Relaxed structures: Cmcm Gd3NbO7(010) on C2/c BiVO4(010)

1 cell of Gd3NbO7(010) on 2 of BiVO4(010), with [100] along [100]; the film is strained by −2.7% and −3.7% in the plane and +2.2% along its normal. The learned potential PET-MAD placed the film on the substrate, for up to three pairs of terminations. DFT then relaxed up to 6 Å on each side of the interface, with the rest of the substrate held and the rest of the film rigid, and the same atoms of each slab alone.

The interface (16 Bi, 24 Gd, 8 Nb, 120 O and 16 V atoms), relaxed in r2SCAN+rVV10:
184
Lattice="-5.1087 5.1177 0 -5.112 -5.1177 0 0 0 60.48" pbc="T T F"
O -4.595 -1.139 7.227
O -8.204 1.145 7.222
O -3.094 1.145 7.222
O -4.593 3.979 7.227
Bi -6.381 -2.555 8.198
V -8.945 0.001 8.164
V -3.835 0.001 8.164
Bi -6.38 2.562 8.198
O -5.147 -4.286 9.07
O -7.616 -0.827 9.051
O -2.506 -0.827 9.051
O -5.145 0.831 9.07
O -5.132 -1.796 10.003
O -7.636 1.801 10.01
O -2.525 1.801 10.01
O -5.131 3.321 10.003
V -3.833 -2.56 10.905
Bi -6.386 -0.001 10.907
Bi -1.275 -0.001 10.907
V -3.831 2.557 10.905
O -8.263 -1.323 11.845
O -3.153 -1.323 11.845
O -4.519 -3.791 11.851
O -4.517 1.327 11.851
O -5.676 -1.288 12.953
O -7.1 1.288 12.953
O -1.99 1.288 12.953
O -5.674 3.829 12.953
V -6.389 -2.559 13.875
Bi -8.943 0 13.87
Bi -3.833 0 13.87
V -6.387 2.559 13.875
O -5.112 -3.282 14.791
O -7.666 -1.835 14.791
O -2.555 -1.835 14.791
O -5.11 1.835 14.791
O -5.111 -0.724 15.83
O -7.665 0.723 15.83
O -2.555 0.723 15.83
O -5.109 4.394 15.83
V -6.388 0 16.746
V -1.278 0 16.746
Bi -3.834 -2.559 16.751
Bi -3.832 2.559 16.751
O -5.676 -3.847 17.668
O -7.101 -1.271 17.668
O -1.991 -1.271 17.668
O -5.675 1.271 17.668
O -4.546 -1.271 18.735
O -8.23 1.271 18.735
O -3.12 1.271 18.735
O -4.544 3.847 18.735
Bi -6.389 -2.559 19.652
V -8.943 0 19.657
V -3.833 0 19.657
Bi -6.387 2.559 19.652
O -5.112 -4.394 20.573
O -7.666 -0.724 20.573
O -2.556 -0.723 20.573
O -5.11 0.723 20.573
O -5.111 -1.835 21.612
O -7.665 1.835 21.612
O -2.555 1.835 21.612
O -5.109 3.282 21.612
V -3.834 -2.559 22.528
Bi -6.388 0 22.533
Bi -1.278 0 22.533
V -3.832 2.559 22.528
O -4.547 -3.829 23.45
O -8.231 -1.288 23.45
O -3.12 -1.288 23.45
O -4.545 1.288 23.45
O -5.656 -1.31 24.479
O -7.122 1.229 24.548
O -1.951 1.316 24.527
O -5.697 3.802 24.507
V -6.368 -2.525 25.437
Bi -8.972 -0.044 25.415
V -6.432 2.547 25.427
Bi -3.817 0.06 25.477
O -2.649 -1.882 26.312
O -7.635 -1.756 26.292
O -5.078 -3.279 26.376
O -5.196 1.84 26.368
O -5.086 -0.751 27.289
O -2.696 0.916 27.364
O -5.54 4.455 27.389
O -7.776 0.651 27.557
Bi -3.851 -2.666 28.127
V -6.284 -0.001 28.303
V -1.453 0.141 28.433
Bi -3.828 2.524 28.416
O -5.488 1.213 29.164
O -5.436 -3.911 29.27
O -6.655 -1.193 29.407
O -2.266 -1.036 29.369
O -2.871 1.526 29.945
Gd -6.324 -2.804 31.235
Gd -3.522 -0.112 31.286
O -4.942 -1.448 32.204
O -4.979 -4.305 32.414
O -7.818 -1.469 32.434
O -2.079 -1.428 32.444
O -4.898 1.395 32.431
O -2.377 1.106 32.816
Nb -1.071 -0.202 33.574
Nb -3.687 2.43 33.555
Gd -3.762 -2.7 33.739
Gd -6.119 -0.186 33.725
O -4.938 3.667 34.395
O -7.501 1.106 34.919
O -5.389 -4.114 34.997
O -7.627 -1.955 35.016
O -2.262 -0.955 35.014
O -4.506 1.212 34.999
O -4.947 -1.451 35.084
Gd -8.873 -0.28 36.142
Gd -6.12 2.491 36.139
Gd -6.154 -2.662 36.557
Gd -3.739 -0.233 36.551
O -4.944 3.667 37.59
O -4.516 -3.919 37.735
O -2.47 -1.889 37.737
O -7.422 -1.014 37.742
O -5.378 1.018 37.733
O -2.39 1.108 37.663
O -4.944 -1.449 38.279
Nb -3.668 -2.732 39.051
Nb -6.223 -0.169 39.052
Gd -1.114 -0.172 39.054
Gd -3.668 2.388 39.053
O -7.498 1.111 39.829
O -4.866 -3.573 40.365
O -2.827 -1.54 40.37
O -7.067 -1.36 40.37
O -5.026 0.671 40.367
O -4.944 3.667 40.444
O -2.391 1.109 40.516
Gd -8.682 -0.078 41.549
Gd -6.317 2.297 41.552
Gd -6.317 -2.822 41.94
Gd -3.575 -0.078 41.943
O -4.946 -1.45 43.05
O -7.5 1.109 42.977
O -5.027 -4.448 43.124
O -7.934 -1.541 43.12
O -1.96 -1.36 43.122
O -4.866 1.545 43.129
O -2.388 1.11 43.666
Gd -3.67 -2.731 44.441
Gd -6.224 -0.171 44.44
Nb -1.112 -0.173 44.438
Nb -3.667 2.389 44.439
O -4.942 3.67 45.216
O -5.383 -4.099 45.757
O -7.582 -1.887 45.754
O -2.31 -1.014 45.752
O -7.5 1.109 45.831
O -4.511 1.199 45.757
O -4.947 -1.45 45.903
Gd -8.836 -0.233 46.937
Gd -6.16 2.45 46.935
Gd -6.128 -2.638 47.306
Gd -3.762 -0.265 47.304
O -4.942 3.666 48.349
O -4.502 -3.902 48.433
O -2.496 -1.891 48.434
O -7.393 -1.014 48.434
O -5.39 0.999 48.431
O -2.389 1.107 48.565
O -4.942 -1.452 48.968
Gd -1.045 -0.247 49.7
Gd -3.733 2.46 49.701
Nb -3.725 -2.676 49.859
Nb -6.161 -0.229 49.855
O -7.497 1.108 50.467
O -4.91 -3.701 51.013
O -2.697 -1.491 51.013
O -7.188 -1.413 51.011
O -4.977 0.799 51.009
O -4.941 3.666 51.241
Gd -8.62 -0.016 52.061
Gd -6.373 2.232 52.061
O -7.502 1.113 53.384

The strained slab of Cmcm Gd3NbO7(010) alone (24 Gd, 8 Nb and 56 O atoms), relaxed in r2SCAN+rVV10:
88
Lattice="-5.1087 5.1177 0 -5.112 -5.1177 0 0 0 38.4" pbc="T T F"
O -2.419 1.159 7.395
Gd -3.548 0.03 8.749
Gd -6.403 -2.833 8.753
O -4.975 -1.401 9.646
O -5.016 -4.281 9.868
O -7.85 -1.445 9.872
O -2.099 -1.358 9.866
O -4.935 1.478 9.867
O -2.421 1.156 10.366
Nb -1.095 -0.165 11.03
Nb -3.746 2.477 11.032
Gd -3.759 -2.604 11.173
Gd -6.194 -0.199 11.17
O -4.975 3.715 11.889
O -7.532 1.155 12.354
O -5.441 -4.069 12.455
O -7.643 -1.857 12.458
O -4.979 -1.403 12.537
O -2.315 -0.954 12.452
O -4.514 1.261 12.452
Gd -8.908 -0.217 13.6
Gd -6.155 2.529 13.598
Gd -6.19 -2.61 14.006
Gd -3.764 -0.196 14.003
O -4.976 3.714 15.045
O -2.421 1.155 15.117
O -4.548 -3.872 15.19
O -2.502 -1.842 15.192
O -7.454 -0.967 15.197
O -5.41 1.065 15.188
O -4.976 -1.402 15.734
Nb -3.7 -2.685 16.506
Nb -6.254 -0.123 16.506
Gd -1.146 -0.125 16.509
Gd -3.699 2.435 16.508
O -7.53 1.158 17.284
O -4.898 -3.526 17.819
O -2.859 -1.493 17.825
O -7.098 -1.313 17.825
O -5.058 0.718 17.821
O -4.976 3.714 17.899
O -2.422 1.156 17.971
Gd -8.713 -0.031 19.004
Gd -6.349 2.344 19.006
Gd -6.348 -2.775 19.395
Gd -3.607 -0.032 19.397
O -7.532 1.155 20.432
O -4.977 -1.404 20.504
O -5.058 -4.401 20.579
O -7.966 -1.494 20.575
O -1.992 -1.313 20.577
O -4.898 1.592 20.584
O -2.42 1.157 21.121
Gd -3.702 -2.684 21.896
Gd -6.255 -0.124 21.895
Nb -1.144 -0.126 21.893
Nb -3.698 2.436 21.893
O -4.974 3.717 22.671
O -5.415 -4.052 23.212
O -7.614 -1.841 23.208
O -2.342 -0.968 23.206
O -4.542 1.246 23.212
O -7.532 1.156 23.286
O -4.978 -1.403 23.358
Gd -8.868 -0.186 24.391
Gd -6.192 2.497 24.39
Gd -6.16 -2.591 24.761
Gd -3.794 -0.218 24.759
O -4.974 3.713 25.804
O -4.534 -3.855 25.888
O -2.528 -1.844 25.889
O -7.425 -0.967 25.889
O -5.422 1.046 25.886
O -2.421 1.154 26.02
O -4.973 -1.405 26.422
Gd -1.076 -0.2 27.155
Gd -3.765 2.507 27.156
Nb -3.757 -2.629 27.314
Nb -6.193 -0.182 27.31
O -7.529 1.155 27.922
O -4.941 -3.654 28.468
O -7.22 -1.366 28.466
O -2.729 -1.444 28.468
O -5.009 0.846 28.463
O -4.972 3.713 28.696
Gd -8.652 0.031 29.515
Gd -6.405 2.279 29.516
O -7.534 1.16 30.839

The interface (16 Bi, 24 Gd, 8 Nb, 120 O and 16 V atoms), relaxed in r2SCAN+rVV10:
184
Lattice="-5.1087 5.1177 0 -5.112 -5.1177 0 0 0 60.48" pbc="T T F"
O -4.989 -1.79 7.238
O -7.814 1.825 7.209
O -2.704 1.825 7.209
O -4.987 3.327 7.238
V -3.837 -2.558 8.164
Bi -6.379 -0.02 8.195
Bi -1.269 -0.02 8.195
V -3.836 2.559 8.164
O -4.661 -3.889 9.05
O -8.112 -1.245 9.062
O -3.001 -1.245 9.062
O -4.659 1.229 9.05
O -5.63 -1.258 10.008
O -7.146 1.259 10.007
O -2.035 1.259 10.007
O -5.629 3.86 10.008
V -6.392 -2.56 10.907
Bi -8.941 0.001 10.91
Bi -3.83 0.001 10.91
V -6.391 2.558 10.907
O -5.154 -3.247 11.847
O -5.153 1.871 11.847
O -7.625 -1.872 11.852
O -2.515 -1.872 11.852
O -5.111 -0.724 12.939
O -7.665 0.723 12.939
O -2.555 0.723 12.939
O -5.109 4.394 12.939
Bi -3.834 -2.559 13.86
V -6.388 0 13.855
V -1.278 0 13.855
Bi -3.832 2.559 13.86
O -5.676 -3.847 14.776
O -7.101 -1.271 14.776
O -1.991 -1.271 14.776
O -5.675 1.271 14.776
O -4.546 -1.271 15.844
O -8.23 1.271 15.844
O -3.12 1.271 15.844
O -4.544 3.847 15.844
Bi -6.389 -2.559 16.761
V -8.943 0 16.766
V -3.833 0 16.766
Bi -6.387 2.559 16.761
O -5.112 -4.394 17.682
O -7.666 -0.724 17.682
O -2.556 -0.723 17.682
O -5.11 0.723 17.682
O -5.111 -1.835 18.721
O -7.665 1.835 18.721
O -2.555 1.835 18.721
O -5.109 3.282 18.721
V -3.834 -2.559 19.637
Bi -6.388 0 19.642
Bi -1.278 0 19.642
V -3.832 2.559 19.637
O -4.547 -3.829 20.558
O -8.231 -1.288 20.558
O -3.12 -1.288 20.558
O -4.545 1.288 20.558
O -5.676 -1.288 21.626
O -7.1 1.288 21.626
O -1.99 1.288 21.626
O -5.674 3.829 21.626
V -6.389 -2.559 22.548
Bi -8.943 0 22.543
Bi -3.833 0 22.543
V -6.387 2.559 22.548
O -5.112 -3.282 23.464
O -7.666 -1.835 23.464
O -2.555 -1.835 23.464
O -5.11 1.835 23.464
O -5.142 -0.693 24.505
O -7.717 0.746 24.544
O -2.522 0.683 24.524
O -5.138 4.374 24.474
Bi -3.873 -2.536 25.407
V -1.244 -0.023 25.43
V -6.396 0.05 25.423
Bi -3.771 2.545 25.478
O -5.591 -3.879 26.289
O -5.715 1.376 26.309
O -1.991 -1.312 26.374
O -7.096 -1.183 26.367
O -4.58 3.815 27.3
O -4.494 -0.832 27.416
O -2.909 1.425 27.373
O -8.293 1.393 27.562
Bi -6.494 2.585 28.134
V -8.932 -0.104 28.307
Bi -6.411 -2.561 28.419
V -3.683 0.189 28.448
O -7.708 -0.894 29.162
O -2.61 -0.94 29.28
O -5.006 -4.852 29.421
O -4.854 1.014 29.385
O -2.287 1.61 29.96
Gd -1.501 -0.051 31.248
Gd -3.928 2.257 31.298
O -5.257 3.682 32.215
O -5.275 -3.676 32.45
O -7.531 -1.484 32.44
O -3.001 -1.394 32.425
O -5.244 0.816 32.462
O -2.708 1.114 32.828
Nb -6.496 -2.693 33.567
Nb -4.014 -0.192 33.589
Gd -9.102 -0.262 33.735
Gd -6.511 2.503 33.748
O -5.261 -1.438 34.405
O -7.818 1.129 34.93
O -5.778 -3.862 35.032
O -7.712 -1.862 35.011
O -2.813 -0.996 35.01
O -4.755 0.998 35.031
O -5.261 3.688 35.094
Gd -6.431 -0.249 36.15
Gd -4.098 -2.621 36.154
Gd -1.365 -0.228 36.569
Gd -4.038 2.485 36.562
O -5.26 -1.431 37.601
O -4.831 -4.08 37.746
O -7.895 -0.992 37.749
O -2.704 1.128 37.674
O -5.693 1.219 37.745
O -2.627 -1.867 37.754
O -5.257 3.685 38.29
Gd -6.54 -2.709 39.065
Gd -3.983 -0.152 39.065
Nb -9.093 -0.15 39.062
Nb -6.536 2.406 39.063
O -7.813 1.125 39.84
O -5.181 -4.426 40.376
O -2.271 -1.521 40.381
O -8.252 -1.341 40.381
O -5.34 1.565 40.378
O -5.261 -1.431 40.455
O -2.705 1.128 40.528
Gd -3.887 -2.803 41.56
Gd -6.633 -0.06 41.563
Gd -1.52 -0.059 41.952
Gd -3.889 2.315 41.954
O -7.815 1.128 42.988
O -5.341 -3.551 43.136
O -7.385 -1.521 43.133
O -3.139 -1.34 43.132
O -5.181 0.691 43.141
O -5.258 3.687 43.061
O -2.703 1.126 43.677
Nb -6.538 -2.709 44.449
Gd -9.094 -0.151 44.452
Nb -3.982 -0.153 44.45
Gd -6.537 2.407 44.452
O -5.258 -1.434 45.227
O -5.698 -3.9 45.768
O -7.736 -1.867 45.763
O -2.786 -0.994 45.765
O -4.825 1.038 45.768
O -7.815 1.128 45.842
O -5.26 3.687 45.915
Gd -4.041 -2.648 46.948
Gd -6.476 -0.213 46.946
Gd -1.331 -0.243 47.318
Gd -4.076 2.501 47.316
O -4.816 -4.097 48.445
O -2.597 -1.868 48.446
O -5.258 -1.429 48.361
O -7.921 -0.99 48.445
O -5.705 1.238 48.442
O -2.703 1.129 48.576
O -5.255 3.689 48.979
Gd -6.471 -2.634 49.711
Gd -4.049 -0.224 49.713
Nb -9.149 -0.205 49.87
Nb -6.475 2.465 49.866
O -7.812 1.128 50.478
O -5.224 -4.298 51.024
O -2.392 -1.468 51.023
O -8.122 -1.39 51.024
O -5.292 1.437 51.02
O -5.257 -1.43 51.252
Gd -3.825 -2.865 52.072
Gd -6.688 0.004 52.072
O -7.816 1.124 53.395
